Relaxed point defects in LaYO4 (Cm)

Each is one defect in a periodic cell, named by the atoms that it adds and removes. Nearby atoms may have rearranged, and its site needn't be the most stable one. Unless it was free, the lattice is the bulk crystal's, which may come from another functional.

As in place of one O atom (AsLa9O35Y9, atomic moments summing to 0.7 μB), loosely relaxed in r2SCAN:
54
Lattice="5.7692 3.9813 6.3897 4.2204 -5.9719 -6.4053 4.2204 5.9719 -6.4053" pbc="T T T"
O 8.183 0.091 -10.382
Y 7.339 2.098 -9.803
O 9.649 2.045 -8.726
O 6.447 0.011 -8.63
O 5.193 -3.93 -7.746
O 8.53 2.02 -7.73
O 5.203 3.922 -7.709
O 5.303 0.028 -7.65
La 7.622 -0.138 -6.419
La 10.868 1.912 -6.432
La 14.129 3.952 -6.441
La 7.506 4.049 -6.225
La 4.476 1.996 -6.092
O 6.406 -2.009 -5.657
O 9.861 3.895 -5.686
O 9.807 -0.015 -5.622
O 6.754 1.92 -5.625
O 5.738 3.913 -4.091
O 11.075 1.87 -3.952
O 4.176 -1.946 -3.935
O 7.567 -0.087 -3.859
O 10.912 6.004 -3.855
O 4.252 1.763 -3.772
O 8.235 4.903 -3.653
Y 6.117 6.068 -3.633
Y 10.277 3.791 -3.48
Y 6.434 -2.001 -3.422
Y 3.077 -0.056 -3.386
Y 9.808 0.005 -3.415
Y 6.454 1.848 -3.378
Y 3.446 3.886 -3.376
O 8.828 2.113 -2.424
O 8.863 -2.003 -2.262
O 5.568 -0.068 -2.174
O 2.174 1.932 -2.232
As 8.65 5.795 -2.202
O 2.224 -1.97 -2.125
O 7.04 5.86 -1.509
O 7.672 -2.033 -1.359
O 7.687 2.139 -1.446
O 4.348 -0.052 -1.31
O 4.4 3.947 -1.273
La 3.346 2.076 -0.065
La 6.63 -0.034 0.038
La 9.953 2.035 0.003
La 6.599 3.987 0.013
O 2.181 0.112 0.564
O 8.874 0.063 0.636
O 8.926 7.822 0.571
O 5.633 1.97 0.689
O 8.899 4.051 0.683
O 3.358 1.994 2.491
O 6.643 3.98 2.481
Y 5.603 2.103 2.91

As in place of one O atom (AsLa9O35Y9, charge +2, atomic moments summing to 0.9 μB), loosely relaxed in r2SCAN:
54
Lattice="5.7692 3.9813 6.3897 4.2204 -5.9719 -6.4053 4.2204 5.9719 -6.4053" pbc="T T T"
O 8.125 -0.065 -10.423
Y 7.46 2.072 -9.797
O 9.838 2.04 -9.18
O 6.394 -0.078 -8.644
O 5.219 -3.995 -7.774
O 5.254 0.025 -7.67
O 5.276 3.956 -7.735
O 8.357 1.999 -7.597
La 10.778 1.938 -6.577
La 4.235 -1.967 -6.401
La 7.615 4.035 -6.435
La 7.529 0.035 -6.35
La 4.381 2.017 -6.268
O 9.886 3.961 -5.751
O 9.716 -0.007 -5.716
O 6.353 5.961 -5.673
O 6.561 -2.112 -5.598
O 6.602 2.197 -5.475
O 4.171 -1.844 -3.96
O 10.95 1.851 -4.031
O 7.489 0.032 -3.892
O 4.282 1.959 -3.901
O 10.995 5.99 -3.943
O 7.95 4.51 -3.564
O 8.085 7.191 -3.64
Y 9.736 -0.004 -3.475
Y 3.149 0.086 -3.475
Y 10.21 3.794 -3.534
Y 3.114 3.852 -3.48
Y 5.963 5.971 -3.474
Y 6.338 -1.864 -3.388
Y 6.477 1.926 -3.3
As 8.591 5.871 -2.584
O 8.804 -2.062 -2.426
O 8.893 2.018 -2.355
O 5.483 3.959 -2.357
O 2.218 -1.903 -2.271
O 5.552 0.033 -2.213
O 2.241 1.979 -2.194
O 7.673 -2.007 -1.442
O 7.764 2.04 -1.368
O 4.329 3.969 -1.408
O 7.271 5.969 -1.446
O 4.354 0.034 -1.342
La 9.88 -2.014 -0.096
La 6.661 4.049 -0.051
La 6.723 0.024 0.041
La 3.335 1.936 0.002
O 8.984 0.043 0.645
O 5.637 2.048 0.646
O 8.945 4.068 0.609
O 8.888 7.864 0.563
O 6.738 4.096 2.412
Y 5.945 2.141 2.876

As in place of one O atom (AsLa9O35Y9, charge +1), loosely relaxed in r2SCAN:
54
Lattice="5.7692 3.9813 6.3897 4.2204 -5.9719 -6.4053 4.2204 5.9719 -6.4053" pbc="T T T"
O 8.295 0.017 -10.413
Y 7.338 2.057 -9.867
O 6.508 -0.047 -8.691
O 9.644 2.092 -8.718
O 5.231 -3.972 -7.771
O 5.233 3.913 -7.791
O 5.378 -0.014 -7.702
O 8.521 2.014 -7.742
La 10.897 1.916 -6.452
La 7.59 0.015 -6.378
La 7.618 4.071 -6.41
La 4.428 1.956 -6.231
O 6.497 -1.951 -5.772
O 6.404 5.965 -5.769
O 9.762 -0.021 -5.658
O 9.881 3.911 -5.731
O 6.668 2.141 -5.52
O 4.211 -1.96 -3.971
O 11.006 1.858 -3.976
O 7.529 -0.033 -3.9
O 4.286 1.905 -3.875
O 10.907 5.953 -3.931
O 7.938 4.636 -3.697
Y 6.439 -1.975 -3.481
Y 10.164 3.783 -3.479
Y 3.212 3.902 -3.457
Y 6.185 6.184 -3.532
Y 3.104 -0.028 -3.439
Y 9.794 -0.041 -3.448
Y 6.469 1.852 -3.313
O 8.857 2.013 -2.373
O 5.55 3.964 -2.412
O 8.849 -2.01 -2.317
O 2.211 1.957 -2.259
As 8.648 5.713 -2.335
O 2.24 -1.981 -2.237
O 5.564 -0.037 -2.227
O 7.67 -2.027 -1.396
O 4.359 0.004 -1.356
O 7.738 2.012 -1.376
O 4.418 3.967 -1.423
O 7.15 5.952 -1.381
La 9.941 -2.018 -0.082
La 6.675 -0.019 0.021
La 3.314 2.003 -0.025
La 9.992 2.017 -0.026
La 6.686 4.01 -0.04
O 8.928 0.026 0.631
O 5.606 1.988 0.621
O 8.984 7.854 0.631
O 8.949 4.025 0.698
O 3.245 2.059 2.385
O 6.673 3.984 2.454
Y 5.563 2.072 2.858

P in place of one O atom (La9O35PY9, charge -1), loosely relaxed in r2SCAN:
54
Lattice="5.7692 3.9813 6.3897 4.2204 -5.9719 -6.4053 4.2204 5.9719 -6.4053" pbc="T T T"
Y 6.946 2.019 -10.046
Y 10.309 1.162 -9.43
O 6.282 -0.165 -9.13
O 5.829 3.346 -8.515
O 8.281 1.335 -8.398
O 10.102 3.008 -8.177
O 5.315 -0.056 -7.982
O 5.382 -3.995 -7.84
La 7.946 3.415 -7.363
La 7.621 -0.167 -6.676
La 4.495 2.185 -6.581
La 4.245 -5.833 -6.384
La 11.048 1.974 -6.227
O 9.9 -0.057 -5.871
O 6.676 1.789 -5.854
O 6.08 4.349 -5.949
O 6.262 -1.846 -5.764
O 9.59 3.747 -5.638
O 5.155 -4.29 -4.892
O 7.439 5.945 -4.703
P 6.551 4.722 -4.542
O 10.588 5.818 -4.18
O 4.367 2.011 -4.122
O 7.726 -0.147 -4.045
O 3.867 -1.977 -3.888
O 10.932 1.724 -3.884
Y 3.228 0.101 -3.757
O 7.344 3.664 -3.768
O 5.291 5.047 -3.706
Y 9.873 -0.195 -3.576
Y 6.498 1.561 -3.561
Y 6.342 -1.759 -3.508
Y 9.727 3.901 -3.463
Y 3.207 3.73 -3.304
O 5.248 -0.03 -2.385
O 2.373 1.733 -2.26
O 8.804 1.874 -2.33
O 8.864 6.012 -2.242
O 8.119 -1.893 -1.532
O 7.553 1.894 -1.496
O 7.603 6.092 -1.437
O 4.26 3.784 -1.274
La 6.388 -0.169 -0.183
La 6.636 3.923 -0.216
La 9.872 1.85 -0.028
La 3.198 2.137 0.174
O 9.073 4.045 0.402
O 8.521 -0.056 0.523
O 5.552 1.903 0.538
O 9.022 8.142 0.82
O 6.816 3.872 2.185
O 3.49 2.484 2.496
Y 5.618 1.932 2.812
O 5.185 3.887 4.15

P in place of one O atom (La9O35PY9, charge +3), loosely relaxed in r2SCAN:
54
Lattice="5.7692 3.9813 6.3897 4.2204 -5.9719 -6.4053 4.2204 5.9719 -6.4053" pbc="T T T"
O 8.261 0.019 -10.478
Y 7.118 1.959 -10.067
O 6.348 0.006 -8.773
O 9.837 2.283 -8.559
O 5.882 3.4 -8.442
O 8.611 1.536 -8.154
O 5.349 -4.047 -7.835
O 5.218 0.002 -7.796
La 7.79 3.652 -7.239
La 4.448 2.155 -6.551
La 7.505 -0.018 -6.38
La 10.952 1.936 -6.363
O 6.055 4.87 -5.896
O 9.807 -0.085 -5.797
O 6.762 2.062 -5.762
O 9.821 3.833 -5.825
O 6.463 -2.047 -5.642
P 7.187 5.572 -5.141
O 10.762 5.912 -4.203
O 4.297 2.112 -4.074
O 7.581 -0.013 -3.994
O 10.87 1.925 -3.96
O 7.605 4.639 -4.009
O 4.032 -2.018 -3.852
Y 3.3 0.155 -3.603
Y 3.067 3.982 -3.616
Y 9.794 -0.056 -3.527
Y 6.439 1.85 -3.462
Y 9.859 3.985 -3.549
Y 6.262 -1.723 -3.403
Y 5.772 5.982 -2.753
O 8.796 -2.165 -2.479
O 5.303 0.047 -2.388
O 8.788 2.067 -2.418
O 2.311 1.997 -2.342
O 5.649 3.804 -2.2
O 8.881 6.264 -2.238
O 4.366 4.261 -1.601
O 7.652 -2.032 -1.518
O 7.656 2.021 -1.437
O 7.703 6.016 -1.375
La 3.457 2.264 -0.265
La 6.492 0.005 -0.167
La 9.845 -1.923 -0.138
La 9.967 1.976 -0.108
La 6.861 3.995 0.045
O 3.991 -0.089 0.17
O 8.819 0.03 0.493
O 8.945 8.01 0.538
O 9.143 4.053 0.583
O 5.553 2.152 0.681
O 2.532 0.972 1.819
O 6.827 3.963 2.48
Y 5.822 1.954 2.95

P in place of one O atom (La9O35PY9, atomic moments summing to 0.9 μB), loosely relaxed in r2SCAN:
54
Lattice="5.7692 3.9813 6.3897 4.2204 -5.9719 -6.4053 4.2204 5.9719 -6.4053" pbc="T T T"
O 8.339 0.202 -10.523
Y 7.019 2.019 -10.045
O 6.311 -0.03 -8.866
O 5.837 3.454 -8.493
O 9.924 2.753 -8.34
O 8.343 1.438 -8.124
O 5.214 -0.02 -7.853
O 5.364 -4.103 -7.803
La 7.812 3.569 -7.208
La 4.453 2.197 -6.598
La 7.533 -0.085 -6.49
La 10.967 1.94 -6.315
O 6.342 -1.99 -5.789
O 9.842 -0.073 -5.805
O 6.649 1.888 -5.84
O 9.911 3.833 -5.777
O 5.883 4.478 -5.837
P 6.942 5.108 -4.86
O 7.649 3.87 -4.17
O 10.672 5.918 -4.19
O 4.307 2.105 -4.1
O 4.023 -2.011 -3.972
O 7.639 -0.041 -4.019
O 10.973 1.868 -3.919
Y 3.28 0.142 -3.66
Y 6.465 1.831 -3.559
Y 9.863 3.917 -3.555
Y 6.362 -1.815 -3.507
Y 9.854 -0.093 -3.543
Y 3.25 4.03 -3.543
Y 5.96 6.687 -2.914
O 9.024 -2.046 -2.386
O 5.26 0.024 -2.379
O 8.839 1.969 -2.401
O 5.51 4.213 -2.373
O 2.361 1.919 -2.267
O 8.866 6.007 -2.349
O 7.818 -1.916 -1.521
O 7.622 2.02 -1.522
O 4.366 3.971 -1.435
O 7.697 6.096 -1.42
La 6.436 -0.051 -0.196
La 9.889 -1.899 -0.089
La 9.901 2.002 -0.125
La 6.767 4.009 -0.119
La 3.371 2.113 -0.006
O 3.746 -0.247 0.471
O 8.738 0.06 0.484
O 9.067 4.106 0.503
O 5.607 2.08 0.571
O 8.952 8.048 0.585
O 3.195 2.099 2.381
O 6.809 3.945 2.364
Y 5.588 1.955 2.833

P in place of one O atom (La9O35PY9, charge +2, atomic moments summing to 0.9 μB), loosely relaxed in r2SCAN:
54
Lattice="5.7692 3.9813 6.3897 4.2204 -5.9719 -6.4053 4.2204 5.9719 -6.4053" pbc="T T T"
O 8.112 -0.062 -10.43
Y 7.475 2.076 -9.822
O 9.859 2.036 -9.185
O 6.398 -0.067 -8.642
O 5.203 -3.998 -7.79
O 5.27 0.009 -7.652
O 5.284 3.968 -7.729
O 8.362 1.999 -7.608
La 10.766 1.955 -6.559
La 7.591 4.036 -6.456
La 7.519 0.039 -6.358
La 4.318 2.012 -6.324
O 9.729 -0.006 -5.729
O 9.851 3.983 -5.727
O 6.355 5.973 -5.657
O 6.559 -2.116 -5.606
O 6.564 2.193 -5.498
O 4.167 -1.85 -3.969
O 10.913 1.891 -4.018
O 11.055 5.997 -3.977
O 7.49 0.037 -3.908
O 4.251 1.961 -3.921
Y 9.731 0.001 -3.481
Y 3.122 0.08 -3.496
Y 3.078 3.86 -3.503
Y 10.204 3.881 -3.497
O 7.959 4.593 -3.456
Y 5.938 5.967 -3.481
O 8.115 7.074 -3.517
Y 6.335 -1.851 -3.397
Y 6.436 1.908 -3.318
P 8.481 5.844 -2.578
O 8.772 -2.08 -2.431
O 8.857 2.039 -2.364
O 5.481 3.967 -2.362
O 2.219 -1.913 -2.277
O 5.531 0.031 -2.231
O 2.211 1.979 -2.231
O 7.652 -2.003 -1.433
O 4.332 0.034 -1.363
O 7.727 2.033 -1.375
O 4.315 3.961 -1.427
O 7.386 5.953 -1.443
La 9.874 -2.011 -0.098
La 6.714 0.027 0.026
La 3.305 1.939 -0.045
La 9.993 2.01 -0.031
La 6.63 4.017 -0.043
O 8.983 0.044 0.615
O 8.914 4.054 0.601
O 8.865 7.873 0.559
O 5.581 2.02 0.673
O 6.706 4.061 2.416
Y 5.936 2.072 2.904

P in place of one O atom (La9O35PY9, charge +1), loosely relaxed in r2SCAN:
54
Lattice="5.7692 3.9813 6.3897 4.2204 -5.9719 -6.4053 4.2204 5.9719 -6.4053" pbc="T T T"
O 8.292 0.022 -10.411
Y 7.34 2.055 -9.889
O 6.505 -0.037 -8.69
O 9.656 2.078 -8.703
O 5.217 -3.981 -7.782
O 5.231 3.92 -7.8
O 5.374 -0.02 -7.698
O 8.514 2.008 -7.75
La 7.572 0.016 -6.384
La 10.88 1.926 -6.431
La 7.591 4.053 -6.447
La 4.353 1.954 -6.3
O 6.495 -1.958 -5.774
O 6.407 5.957 -5.757
O 9.766 -0.025 -5.677
O 9.83 3.917 -5.712
O 6.619 2.136 -5.534
O 4.21 -1.965 -3.98
O 10.984 1.875 -3.959
O 10.93 5.965 -3.951
O 7.519 -0.031 -3.912
O 4.26 1.911 -3.895
O 7.97 4.738 -3.586
Y 6.435 -1.975 -3.484
Y 3.086 -0.027 -3.465
Y 9.781 -0.045 -3.453
Y 3.194 3.906 -3.465
Y 6.18 6.194 -3.53
Y 10.158 3.84 -3.447
Y 6.423 1.836 -3.323
O 8.825 2.03 -2.388
O 5.56 3.987 -2.414
O 2.235 -1.985 -2.252
O 8.827 -2.023 -2.318
O 2.195 1.953 -2.274
P 8.585 5.689 -2.335
O 5.542 -0.043 -2.241
O 7.652 -2.032 -1.391
O 4.336 0.001 -1.372
O 7.705 2.004 -1.391
O 4.413 3.959 -1.44
O 7.304 5.928 -1.359
La 9.93 -2.018 -0.08
La 6.665 -0.032 0.015
La 3.296 2.003 -0.038
La 9.982 2.015 -0.042
La 6.651 3.978 -0.029
O 8.925 0.027 0.61
O 5.572 1.963 0.641
O 8.961 7.87 0.636
O 8.917 4.01 0.678
O 3.23 2.052 2.387
O 6.644 3.964 2.454
Y 5.533 2.015 2.888

Na in place of one Y atom (La9NaO36Y8, charge -2), loosely relaxed in r2SCAN:
54
Lattice="5.7692 3.9813 6.3897 4.2204 -5.9719 -6.4053 4.2204 5.9719 -6.4053" pbc="T T T"
O 8.206 0 -10.376
Y 7.356 1.98 -9.852
O 6.379 -0.009 -8.66
O 9.705 2.06 -8.679
O 5.228 -3.961 -7.759
O 8.531 2.03 -7.75
O 5.215 3.975 -7.76
O 5.192 -0.017 -7.738
La 10.885 1.969 -6.481
La 7.553 -0.003 -6.432
La 7.544 3.984 -6.353
La 4.243 5.975 -6.336
O 6.455 -1.955 -5.751
O 9.813 0 -5.753
O 6.452 1.949 -5.766
O 9.858 3.981 -5.77
O 4.201 1.96 -3.951
O 10.886 1.971 -3.962
O 7.658 3.773 -3.987
O 10.887 5.973 -3.953
O 4.206 -1.962 -3.93
O 7.571 -0.002 -3.943
Y 6.459 -1.984 -3.465
Y 9.806 -0.003 -3.464
Y 6.451 1.983 -3.483
Y 3.137 3.985 -3.465
Y 9.791 3.963 -3.484
Y 3.107 0.002 -3.446
Na 6.474 5.966 -3.401
O 2.188 -1.982 -2.259
O 5.545 0.004 -2.272
O 8.904 1.947 -2.256
O 2.198 1.989 -2.261
O 5.479 3.904 -2.282
O 8.882 5.966 -2.276
O 8.915 -1.943 -2.221
O 7.68 -1.975 -1.376
O 4.345 0.001 -1.375
O 7.681 1.982 -1.395
O 4.308 3.936 -1.349
O 7.732 5.957 -1.321
La 6.641 4 -0.077
La 6.67 -0.005 -0.013
La 9.98 2 -0.007
La 9.958 5.957 -0.043
La 3.325 1.984 0.054
O 2.277 0.002 0.55
O 5.641 1.987 0.642
O 8.921 7.936 0.637
O 8.927 0.039 0.656
O 8.888 3.968 0.662
O 3.438 2.199 2.429
O 6.657 3.996 2.453
Y 5.564 2.009 2.942

Na in place of one Y atom (La9NaO36Y8), loosely relaxed in r2SCAN:
54
Lattice="5.7692 3.9813 6.3897 4.2204 -5.9719 -6.4053 4.2204 5.9719 -6.4053" pbc="T T T"
O 8.394 0.189 -10.058
Y 7.143 2.166 -9.87
O 9.302 1.173 -9.413
O 6.365 0.057 -8.675
O 8.766 1.67 -8.127
O 5.236 -3.937 -7.762
O 5.187 0.004 -7.75
O 5.194 4.006 -7.755
La 7.55 0.007 -6.447
La 10.987 1.972 -6.35
La 7.527 4.019 -6.337
O 6.446 -1.921 -5.764
O 6.49 1.979 -5.793
O 9.844 3.926 -5.792
O 6.48 5.966 -5.813
O 9.812 0.041 -5.733
O 7.557 0.014 -3.957
O 7.678 3.783 -3.988
O 10.775 6.006 -3.971
O 4.215 -1.973 -3.875
O 4.208 1.972 -3.935
O 10.928 1.963 -3.933
Y 6.486 -1.891 -3.507
Y 9.786 0.009 -3.462
Y 6.473 1.999 -3.471
Y 9.794 3.952 -3.457
Y 3.112 0.024 -3.431
Na 6.843 5.836 -3.433
Y 3.152 3.881 -3.34
O 5.529 0.029 -2.276
O 5.48 3.92 -2.276
O 2.178 -1.96 -2.228
O 8.868 -1.927 -2.207
O 8.896 1.946 -2.246
O 2.221 1.987 -2.232
O 8.883 6.001 -2.224
O 7.628 -2.019 -1.374
O 4.346 0.01 -1.359
O 7.677 1.989 -1.381
O 4.332 3.951 -1.313
O 7.748 6.058 -1.251
La 6.664 4.017 -0.056
La 6.63 0.011 -0.033
La 0.053 0.057 -0.013
La 9.955 2.017 -0.002
La 9.984 5.992 -0.011
La 3.314 2.001 0.083
O 8.89 0.009 0.703
O 5.611 2.023 0.654
O 8.918 3.993 0.679
O 9.022 8.092 0.809
O 3.388 2.224 2.466
O 6.653 4.02 2.476
Y 5.51 2.058 2.952

Na in place of one Y atom (La9NaO36Y8, charge +2), loosely relaxed in r2SCAN:
54
Lattice="5.7692 3.9813 6.3897 4.2204 -5.9719 -6.4053 4.2204 5.9719 -6.4053" pbc="T T T"
Y 7.276 2.18 -9.819
O 6.677 -0.015 -8.853
O 9.595 2.035 -8.671
O 5.464 -0.021 -7.987
O 5.211 -4.024 -7.782
O 5.227 4.047 -7.763
O 8.488 2.084 -7.728
La 7.537 0.001 -6.434
La 4.236 2.016 -6.393
La 10.854 1.963 -6.425
La 7.527 3.971 -6.298
O 6.458 -1.983 -5.773
O 9.779 -0.006 -5.762
O 6.488 1.987 -5.747
O 9.825 3.981 -5.745
O 6.106 5.959 -5.333
O 5.026 5.958 -4.403
O 4.18 -1.955 -3.967
O 7.485 -0.002 -3.951
O 7.645 3.815 -3.956
O 10.852 1.936 -3.938
O 4.193 1.954 -3.947
O 10.866 6.015 -3.927
Y 6.421 -1.991 -3.485
Y 3.126 0.002 -3.456
Y 9.736 -0.01 -3.504
Y 6.441 1.968 -3.458
Y 9.799 3.963 -3.488
Y 3.037 3.789 -3.418
Na 6.808 5.968 -3.17
O 8.755 -1.963 -2.38
O 8.837 1.957 -2.258
O 5.421 3.922 -2.251
O 2.199 -1.933 -2.236
O 5.423 -0.006 -2.214
O 2.195 1.938 -2.242
O 8.9 5.964 -2.19
O 7.614 -1.995 -1.42
O 7.65 1.969 -1.381
O 4.281 3.897 -1.363
O 4.265 -0.013 -1.271
O 7.804 6.005 -1.212
La 9.819 -1.986 -0.224
La 6.63 0.014 0.002
La 9.982 1.972 -0.032
La 6.683 4 -0.022
La 3.296 1.994 0.093
O 5.579 2.007 0.633
O 8.966 3.972 0.621
O 8.925 -0.041 0.728
O 8.916 8.024 0.743
O 3.385 2.126 2.41
O 6.65 3.993 2.44
Y 5.541 2.017 2.908

Na in place of one Y atom (La9NaO36Y8, charge -1, atomic moments summing to 0.9 μB), loosely relaxed in r2SCAN:
54
Lattice="5.7692 3.9813 6.3897 4.2204 -5.9719 -6.4053 4.2204 5.9719 -6.4053" pbc="T T T"
O 8.238 0.045 -10.386
Y 7.266 2.026 -9.896
O 6.388 0.035 -8.69
O 9.212 1.007 -8.392
O 5.241 -3.95 -7.758
O 5.214 0.021 -7.76
O 8.598 2.144 -7.785
O 5.222 3.985 -7.79
La 7.604 0.068 -6.501
La 4.238 -1.968 -6.407
La 10.939 1.977 -6.403
La 7.548 4.001 -6.344
O 6.499 -1.89 -5.79
O 9.873 3.981 -5.763
O 9.853 0.024 -5.719
O 6.44 1.986 -5.746
O 7.604 0.039 -3.964
O 10.926 1.985 -3.969
O 7.663 3.811 -3.988
O 10.854 6.001 -3.977
O 4.279 -2.036 -3.904
O 4.189 1.966 -3.941
Y 6.529 -1.865 -3.535
Y 9.829 0.022 -3.463
Y 6.463 2.011 -3.481
Y 9.789 3.976 -3.476
Y 3.119 -0.002 -3.433
Y 3.161 3.956 -3.424
Na 6.567 5.922 -3.441
O 2.211 -1.988 -2.262
O 5.552 0.035 -2.292
O 2.212 1.988 -2.256
O 8.925 1.973 -2.253
O 5.478 3.916 -2.292
O 8.884 5.991 -2.262
O 8.86 -1.94 -2.234
O 7.624 -2.015 -1.391
O 4.361 0.01 -1.384
O 7.698 2.001 -1.397
O 4.322 3.935 -1.339
O 7.741 6.003 -1.308
La 6.652 4.013 -0.075
La 0.047 0.027 -0.002
La 6.657 0.018 -0.04
La 9.971 5.964 -0.026
La 3.331 2.003 0.058
O 2.272 0 0.524
O 8.914 0.035 0.641
O 5.627 2.009 0.647
O 8.907 3.954 0.685
O 8.965 7.994 0.678
O 3.373 2.217 2.453
O 6.662 3.995 2.475
Y 5.525 2.025 2.933

Na in place of one Y atom (La9NaO36Y8, charge +1, atomic moments summing to 0.9 μB), loosely relaxed in r2SCAN:
54
Lattice="5.7692 3.9813 6.3897 4.2204 -5.9719 -6.4053 4.2204 5.9719 -6.4053" pbc="T T T"
Y 7.255 2.185 -9.788
O 6.688 -0.005 -8.89
O 9.56 1.992 -8.69
O 5.473 -0.018 -7.993
O 5.204 -4.034 -7.781
O 5.222 4.049 -7.755
O 8.478 2.098 -7.695
La 7.522 -0.007 -6.443
La 4.225 2.022 -6.381
La 10.859 1.96 -6.428
La 7.548 3.962 -6.289
O 6.427 -1.983 -5.76
O 9.779 0.001 -5.771
O 6.478 1.985 -5.74
O 9.85 3.979 -5.742
O 6.139 5.971 -5.41
O 5.128 5.973 -4.457
O 4.173 -1.957 -3.953
O 7.487 0.005 -3.952
O 7.64 3.815 -3.968
O 4.189 1.942 -3.934
O 10.856 1.921 -3.94
O 10.845 6.017 -3.934
Y 6.422 -1.994 -3.484
Y 3.119 -0.003 -3.455
Y 9.729 -0.011 -3.518
Y 6.447 1.985 -3.453
Y 9.784 3.949 -3.479
Y 3.049 3.781 -3.38
Na 6.846 5.962 -3.166
O 8.767 -1.959 -2.377
O 8.87 1.95 -2.25
O 5.354 3.979 -2.284
O 2.193 -1.927 -2.238
O 5.427 -0.008 -2.204
O 2.189 1.924 -2.245
O 8.924 5.962 -2.189
O 7.614 -1.998 -1.419
O 7.657 1.963 -1.373
O 4.258 -0.013 -1.26
O 4.258 3.88 -1.299
O 7.803 6.019 -1.193
La 9.808 -1.991 -0.246
La 6.663 4 -0.053
La 6.631 0.017 0.004
La 9.959 1.97 -0.026
La 3.314 2.012 0.081
O 5.594 2 0.631
O 8.948 3.97 0.622
O 8.931 -0.069 0.747
O 8.938 8.056 0.771
O 3.384 2.134 2.396
O 6.645 3.993 2.433
Y 5.53 2.015 2.903
